Relaxed structures: P-3m1 CaZn2As2(0001) on R-3m SrCN2(01-12)

6 cells of CaZn2As2(0001) on 4 of SrCN2(01-12), with [11-20] along [2-1-10]; the film is strained by +3.0% and −4.4% in the plane and +0.7% along its normal. The learned potential PET-MAD placed the film on the substrate, for up to three pairs of terminations. DFT then relaxed up to 6 Å on each side of the interface, with the rest of the substrate held and the rest of the film rigid, and the same atoms of each slab alone.

The interface (48 As, 24 C, 24 Ca, 48 N, 24 Sr and 48 Zn atoms), relaxed in r2SCAN+rVV10:
216
Lattice="3.9522 0 0 0 22.132 0 0 0 57.6" pbc="T T F"
N 0.002 2.302 6.589
N 0.002 7.835 6.589
N 0.002 13.368 6.589
N 0.002 18.901 6.589
C 0.003 1.136 6.942
C 0.003 6.669 6.942
C 0.003 12.202 6.942
C 0.003 17.735 6.942
Sr 1.979 3.843 6.986
Sr 1.979 9.376 6.986
Sr 1.979 14.909 6.986
Sr 1.979 20.442 6.986
N 0.003 5.491 7.326
N 0.003 11.024 7.326
N 0.003 16.557 7.326
N 0.003 22.09 7.326
N 1.975 3.756 9.55
N 1.975 9.289 9.55
N 1.975 14.822 9.55
N 1.975 20.355 9.55
C 1.975 2.625 10.025
Sr 0.001 5.396 9.986
C 1.975 8.158 10.025
Sr 0.001 10.929 9.986
C 1.975 13.691 10.025
Sr 0.001 16.462 9.986
C 1.975 19.224 10.025
Sr 0.001 21.995 9.986
N 1.976 1.496 10.505
N 1.976 7.029 10.505
N 1.976 12.562 10.505
N 1.976 18.095 10.505
N 0 5.188 12.619
N 0 10.721 12.619
N 0 16.254 12.619
N 0 21.787 12.619
Sr 1.976 1.298 13.127
C 0 4.065 13.127
Sr 1.976 6.832 13.127
C 0 9.598 13.127
Sr 1.976 12.364 13.127
C 0 15.131 13.127
Sr 1.976 17.898 13.127
C 0 20.664 13.127
N 0 2.942 13.636
N 0 8.475 13.636
N 0 14.008 13.636
N 0 19.541 13.636
N 1.976 1.066 15.737
N 1.976 6.599 15.737
N 1.976 12.132 15.737
N 1.976 17.665 15.737
Sr 0 2.71 16.245
C 1.976 5.476 16.245
Sr 0 8.243 16.245
C 1.976 11.009 16.245
Sr 0 13.776 16.245
C 1.976 16.543 16.245
Sr 0 19.309 16.245
C 1.976 22.076 16.245
N 1.976 4.354 16.753
N 1.976 9.887 16.753
N 1.976 15.42 16.753
N 1.976 20.953 16.753
N 0.216 7.979 18.842
N 3.751 19.044 18.843
N 3.839 2.559 18.893
N 0.125 13.624 18.893
C 3.77 1.406 19.321
Sr 2.212 9.666 19.291
C 0.199 12.472 19.32
Sr 1.758 20.73 19.293
Sr 1.84 4.189 19.437
C 0.019 6.912 19.423
Sr 2.127 15.255 19.438
C 3.948 17.978 19.425
N 3.699 0.254 19.749
N 0.274 11.323 19.748
N 3.779 5.841 20
N 0.192 16.906 20.001
N 2.481 9.48 21.822
N 1.504 20.545 21.824
N 1.698 3.971 22.126
N 2.281 15.037 22.128
C 1.998 8.479 22.337
C 1.991 19.548 22.341
Sr 3.489 0.051 22.351
Sr 0.499 11.119 22.351
C 1.579 2.811 22.51
C 2.407 13.878 22.51
Sr 3.64 5.722 22.616
Sr 0.343 16.786 22.617
N 1.465 1.632 22.864
N 1.498 7.491 22.881
N 2.525 12.7 22.863
N 2.494 18.561 22.882
Zn 1.118 8.095 24.933
Zn 2.887 19.163 24.932
Zn 1.219 1.008 24.962
Zn 2.783 12.074 24.963
As 0.871 10.631 25.496
As 3.133 21.698 25.498
Zn 2.964 4.54 25.617
Zn 1.048 15.607 25.613
As 3.091 6.938 25.808
As 0.914 18.004 25.807
As 0.997 3.29 25.875
As 3.015 14.357 25.873
Ca 2.947 9.43 27.508
Ca 1.062 20.496 27.507
Ca 3.002 1.962 27.641
Ca 1.009 13.03 27.642
Ca 1.048 5.794 27.755
Ca 2.962 16.86 27.754
As 1.021 0.765 29.447
As 1.01 8.188 29.446
As 2.992 11.831 29.446
As 3.002 19.254 29.446
As 3.002 4.459 29.476
As 1.011 15.525 29.476
Zn 1.019 3.196 30.238
Zn 2.995 6.885 30.238
Zn 1.019 10.573 30.238
Zn 2.995 14.262 30.238
Zn 1.019 17.951 30.238
Zn 2.995 21.639 30.238
Zn 1.025 0.816 32.04
Zn 3.001 4.504 32.04
Zn 1.025 8.193 32.04
Zn 3.001 11.882 32.04
Zn 1.025 15.57 32.04
Zn 3.001 19.259 32.04
As 1.023 3.236 32.83
As 2.999 6.925 32.83
As 1.023 10.613 32.83
As 2.999 14.302 32.83
As 1.023 17.991 32.83
As 2.999 21.679 32.83
Ca 2.998 2.005 34.645
Ca 1.022 5.694 34.645
Ca 2.998 9.382 34.645
Ca 1.022 13.071 34.645
Ca 2.998 16.76 34.645
Ca 1.022 20.448 34.645
As 1.02 0.774 36.462
As 2.996 4.463 36.462
As 1.02 8.151 36.462
As 2.996 11.84 36.462
As 1.02 15.529 36.462
As 2.996 19.217 36.462
Zn 1.019 3.196 37.25
Zn 2.995 6.885 37.25
Zn 1.019 10.573 37.25
Zn 2.995 14.262 37.25
Zn 1.019 17.951 37.25
Zn 2.995 21.639 37.25
Zn 1.025 0.816 39.052
Zn 3.001 4.504 39.052
Zn 1.025 8.193 39.052
Zn 3.001 11.882 39.052
Zn 1.025 15.57 39.052
Zn 3.001 19.259 39.052
As 1.023 3.236 39.842
As 2.999 6.925 39.842
As 1.023 10.613 39.842
As 2.999 14.302 39.842
As 1.023 17.991 39.842
As 2.999 21.679 39.842
Ca 2.998 2.005 41.657
Ca 1.022 5.694 41.657
Ca 2.998 9.382 41.657
Ca 1.022 13.071 41.657
Ca 2.998 16.76 41.657
Ca 1.022 20.448 41.657
As 1.02 0.774 43.474
As 2.996 4.463 43.474
As 1.02 8.151 43.474
As 2.996 11.84 43.474
As 1.02 15.529 43.474
As 2.996 19.217 43.474
Zn 1.019 3.196 44.262
Zn 2.995 6.885 44.262
Zn 1.019 10.573 44.262
Zn 2.995 14.262 44.262
Zn 1.019 17.951 44.262
Zn 2.995 21.639 44.262
Zn 1.025 0.816 46.064
Zn 3.001 4.504 46.064
Zn 1.025 8.193 46.064
Zn 3.001 11.882 46.064
Zn 1.025 15.57 46.064
Zn 3.001 19.259 46.064
As 1.023 3.223 46.844
As 2.999 6.912 46.844
As 1.023 10.601 46.844
As 2.999 14.29 46.844
As 1.023 17.978 46.844
As 2.999 21.667 46.844
Ca 2.996 1.964 48.654
Ca 1.02 5.653 48.654
Ca 2.996 9.341 48.654
Ca 1.02 13.03 48.654
Ca 2.996 16.719 48.654
Ca 1.02 20.407 48.654
As 1.02 0.762 50.615
As 2.996 4.451 50.615
As 1.02 8.139 50.615
As 2.996 11.828 50.615
As 1.02 15.517 50.615
As 2.996 19.205 50.615
Zn 1.02 3.164 50.997
Zn 2.996 6.853 50.997
Zn 1.02 10.542 50.997
Zn 2.996 14.23 50.997
Zn 1.02 17.919 50.997
Zn 2.996 21.608 50.997

The strained slab of P-3m1 CaZn2As2(0001) alone (48 As, 24 Ca and 48 Zn atoms), relaxed in r2SCAN+rVV10:
120
Lattice="3.9522 0 0 0 22.132 0 0 0 40.32" pbc="T T F"
Zn 1.026 0.844 7.314
Zn 3.002 4.532 7.314
Zn 1.026 8.22 7.313
Zn 3.002 11.909 7.314
Zn 1.026 15.598 7.314
Zn 3.001 19.286 7.313
As 1.026 3.247 7.696
As 3.001 6.936 7.696
As 1.026 10.625 7.696
As 3.002 14.313 7.696
As 1.025 18.001 7.696
As 3.001 21.691 7.696
Ca 3.001 2.048 9.656
Ca 1.024 5.737 9.656
Ca 3.001 9.425 9.656
Ca 1.024 13.114 9.656
Ca 3.001 16.803 9.656
Ca 1.024 20.491 9.656
As 1.027 0.786 11.466
As 3.003 4.475 11.466
As 1.027 8.163 11.466
As 3.003 11.852 11.466
As 1.027 15.541 11.466
As 3.003 19.23 11.466
Zn 1.029 3.194 12.247
Zn 3.005 6.883 12.247
Zn 1.029 10.572 12.247
Zn 3.005 14.26 12.247
Zn 1.029 17.949 12.247
Zn 3.005 21.638 12.247
Zn 1.035 0.814 14.05
Zn 3.011 4.503 14.05
Zn 1.035 8.191 14.05
Zn 3.011 11.88 14.05
Zn 1.035 15.569 14.05
Zn 3.011 19.257 14.05
As 1.034 3.234 14.839
As 3.01 6.923 14.839
As 1.034 10.612 14.839
As 3.01 14.3 14.839
As 1.034 17.989 14.839
As 3.01 21.678 14.839
Ca 3.008 2.003 16.655
Ca 1.032 5.692 16.655
Ca 3.008 9.381 16.655
Ca 1.032 13.069 16.655
Ca 3.008 16.758 16.655
Ca 1.032 20.447 16.655
As 1.03 0.772 18.472
As 3.007 4.461 18.472
As 1.03 8.15 18.472
As 3.007 11.838 18.472
As 1.03 15.527 18.472
As 3.007 19.216 18.472
Zn 1.029 3.194 19.259
Zn 3.005 6.883 19.259
Zn 1.029 10.572 19.259
Zn 3.005 14.26 19.259
Zn 1.029 17.949 19.259
Zn 3.005 21.638 19.259
Zn 1.035 0.814 21.062
Zn 3.011 4.503 21.062
Zn 1.035 8.191 21.062
Zn 3.011 11.88 21.062
Zn 1.035 15.569 21.062
Zn 3.011 19.257 21.062
As 1.034 3.234 21.851
As 3.01 6.923 21.851
As 1.034 10.612 21.851
As 3.01 14.3 21.851
As 1.034 17.989 21.851
As 3.01 21.678 21.851
Ca 3.008 2.003 23.667
Ca 1.032 5.692 23.667
Ca 3.008 9.381 23.667
Ca 1.032 13.069 23.667
Ca 3.008 16.758 23.667
Ca 1.032 20.447 23.667
As 1.03 0.772 25.484
As 3.007 4.461 25.484
As 1.03 8.15 25.484
As 3.007 11.838 25.484
As 1.03 15.527 25.484
As 3.007 19.216 25.484
Zn 1.029 3.194 26.272
Zn 3.005 6.883 26.272
Zn 1.029 10.572 26.272
Zn 3.005 14.26 26.272
Zn 1.029 17.949 26.272
Zn 3.005 21.638 26.272
Zn 1.035 0.814 28.074
Zn 3.011 4.503 28.074
Zn 1.035 8.191 28.074
Zn 3.011 11.88 28.074
Zn 1.035 15.569 28.074
Zn 3.011 19.257 28.074
As 1.033 3.222 28.854
As 3.009 6.91 28.854
As 1.033 10.599 28.854
As 3.009 14.288 28.854
As 1.033 17.977 28.854
As 3.009 21.665 28.854
Ca 3.006 1.962 30.663
Ca 1.03 5.651 30.663
Ca 3.006 9.34 30.663
Ca 1.03 13.028 30.663
Ca 3.006 16.717 30.663
Ca 1.03 20.406 30.663
As 1.031 0.76 32.625
As 3.007 4.449 32.625
As 1.031 8.138 32.625
As 3.007 11.826 32.625
As 1.031 15.515 32.625
As 3.007 19.204 32.625
Zn 1.031 3.163 33.007
Zn 3.007 6.851 33.007
Zn 1.031 10.54 33.007
Zn 3.007 14.229 33.007
Zn 1.031 17.918 33.007
Zn 3.007 21.606 33.007
